Relaxed crystal structures

Sc3NbO (Pm-3m), relaxed in r2SCAN:
{"group": "Pm-3m", "cell": {"a": 4.429}, "sites": [["Sc", "3c", 0, 0.5, 0.5], ["Nb", "1a", 0, 0, 0], ["O", "1b", 0.5, 0.5, 0.5]]}

MnNb3S6 (P6322), relaxed in r2SCAN:
{"group": "P6_322", "cell": {"a": 5.822, "c": 12.567}, "sites": [["Mn", "2c", "1/3", "2/3", 0.25], ["Nb", "2a", 0, 0, 0], ["Nb", "4f", "1/3", "2/3", 0.5014], ["S", "12i", 0.0015, 0.3325, 0.6239]]}

Nb6FeAl (Pm-3), relaxed in r2SCAN:
{"group": "Pm-3", "cell": {"a": 5.14}, "sites": [["Nb", "6f", 0.2437, 0, 0.5], ["Fe", "1a", 0, 0, 0], ["Al", "1b", 0.5, 0.5, 0.5]]}

Nb2Mn3Ir (P63/mmc), relaxed in r2SCAN:
{"group": "P6_3/mmc", "cell": {"a": 4.997, "c": 8.251}, "sites": [["Nb", "4f", "1/3", "2/3", 0.0648], ["Mn", "6h", 0.8286, 0.6572, 0.25], ["Ir", "2a", 0, 0, 0]]}

Nb2Fe3Co (P63/mmc), relaxed in r2SCAN:
{"group": "P6_3/mmc", "cell": {"a": 4.884, "c": 7.894}, "sites": [["Nb", "4f", "1/3", "2/3", 0.0558], ["Fe", "6h", 0.8315, 0.663, 0.25], ["Co", "2a", 0, 0, 0]]}

TiNb3S6 (P6322), relaxed in r2SCAN:
{"group": "P6_322", "cell": {"a": 5.794, "c": 12.528}, "sites": [["Ti", "2c", "1/3", "2/3", 0.25], ["Nb", "2a", 0, 0, 0], ["Nb", "4f", "1/3", "2/3", 0.5021], ["S", "12i", 0.0024, 0.334, 0.1255]]}
